Relaxed structures: CsKNaP

In CsKNaP, every P atom was replaced by As or Sb. Each began in the structure of CsKNaP, and the atoms and the lattice relaxed within its symmetry.

CsKNaP (P-3m1), relaxed in LDA (VASP) (doubtful: it relaxed to a cell whose proportions differ from the given one's by over 8%):
{"group": "P-3m1", "cell": {"a": 5.119, "c": 11.066}, "sites": [["Cs", "2d", "1/3", "2/3", 0.1023], ["K", "2d", "1/3", "2/3", 0.4221], ["Na", "2c", 0, 0, 0.2826], ["P", "2d", "1/3", "2/3", 0.7237]]}

CsKNaP (P-3m1), relaxed in vdW-DF3-opt2 (Quantum ESPRESSO) (doubtful: it relaxed to a cell whose proportions differ from the given one's by over 8%):
{"group": "P-3m1", "cell": {"a": 5.215, "c": 11.486}, "sites": [["Cs", "2d", "1/3", "2/3", 0.1063], ["K", "2d", "1/3", "2/3", 0.4231], ["Na", "2c", 0, 0, 0.2854], ["P", "2d", "1/3", "2/3", 0.7207]]}

CsKNaAs (P-3m1), relaxed in r2SCAN (our DFT code) (doubtful: two programs disagree under PBEsol):
{"group": "P-3m1", "cell": {"a": 5.37, "c": 11.748}, "sites": [["As", "2d", "1/3", "2/3", 0.7217], ["Cs", "2d", "1/3", "2/3", 0.1052], ["K", "2d", "1/3", "2/3", 0.4221], ["Na", "2c", 0, 0, 0.2852]]}

CsKNaAs (P-3m1), relaxed in LDA (VASP):
{"group": "P-3m1", "cell": {"a": 5.251, "c": 11.084}, "sites": [["As", "2d", "1/3", "2/3", 0.7276], ["Cs", "2d", "1/3", "2/3", 0.0974], ["K", "2d", "1/3", "2/3", 0.4209], ["Na", "2c", 0, 0, 0.2804]]}

CsKNaSb (P-3m1), relaxed in LDA (VASP):
{"group": "P-3m1", "cell": {"a": 5.545, "c": 11.355}, "sites": [["Cs", "2d", "1/3", "2/3", 0.0905], ["K", "2d", "1/3", "2/3", 0.4185], ["Na", "2c", 0, 0, 0.278], ["Sb", "2d", "1/3", "2/3", 0.7319]]}

CsKNaSb (P-3m1), relaxed in vdW-DF3-opt2 (Quantum ESPRESSO):
{"group": "P-3m1", "cell": {"a": 5.656, "c": 11.646}, "sites": [["Cs", "2d", "1/3", "2/3", 0.0923], ["K", "2d", "1/3", "2/3", 0.4195], ["Na", "2c", 0, 0, 0.279], ["Sb", "2d", "1/3", "2/3", 0.7309]]}

CsKNaAs (P-3m1), held on the lattice of CsKNaP, relaxed in HSE06 (our DFT code):
{"group": "P-3m1", "cell": {"a": 5.186, "c": 12.661}, "sites": [["As", "2d", "1/3", "2/3", 0.711], ["Cs", "2d", "1/3", "2/3", 0.1227], ["K", "2d", "1/3", "2/3", 0.424], ["Na", "2c", 0, 0, 0.2937]]}

CsKNaAs (P-3m1), held on the lattice of CsKNaP, relaxed in PBEsol (our DFT code) (doubtful: it relaxed to a cell whose proportions differ from the given one's by over 8%):
{"group": "P-3m1", "cell": {"a": 5.18, "c": 11.671}, "sites": [["As", "2d", "1/3", "2/3", 0.7231], ["Cs", "2d", "1/3", "2/3", 0.1048], ["K", "2d", "1/3", "2/3", 0.422], ["Na", "2c", 0, 0, 0.2832]]}

CsKNaAs (P-3m1), held on the lattice of CsKNaP, relaxed in r2SCAN (our DFT code):
{"group": "P-3m1", "cell": {"a": 5.223, "c": 11.852}, "sites": [["As", "2d", "1/3", "2/3", 0.7203], ["Cs", "2d", "1/3", "2/3", 0.1058], ["K", "2d", "1/3", "2/3", 0.4223], ["Na", "2c", 0, 0, 0.2851]]}

CsKNaAs (P-3m1), held on the lattice of CsKNaP, relaxed in LDA (VASP) (doubtful: it relaxed to a cell whose proportions differ from the given one's by over 8%):
{"group": "P-3m1", "cell": {"a": 5.118, "c": 11.07}, "sites": [["As", "2d", "1/3", "2/3", 0.7268], ["Cs", "2d", "1/3", "2/3", 0.0972], ["K", "2d", "1/3", "2/3", 0.4214], ["Na", "2c", 0, 0, 0.2801]]}
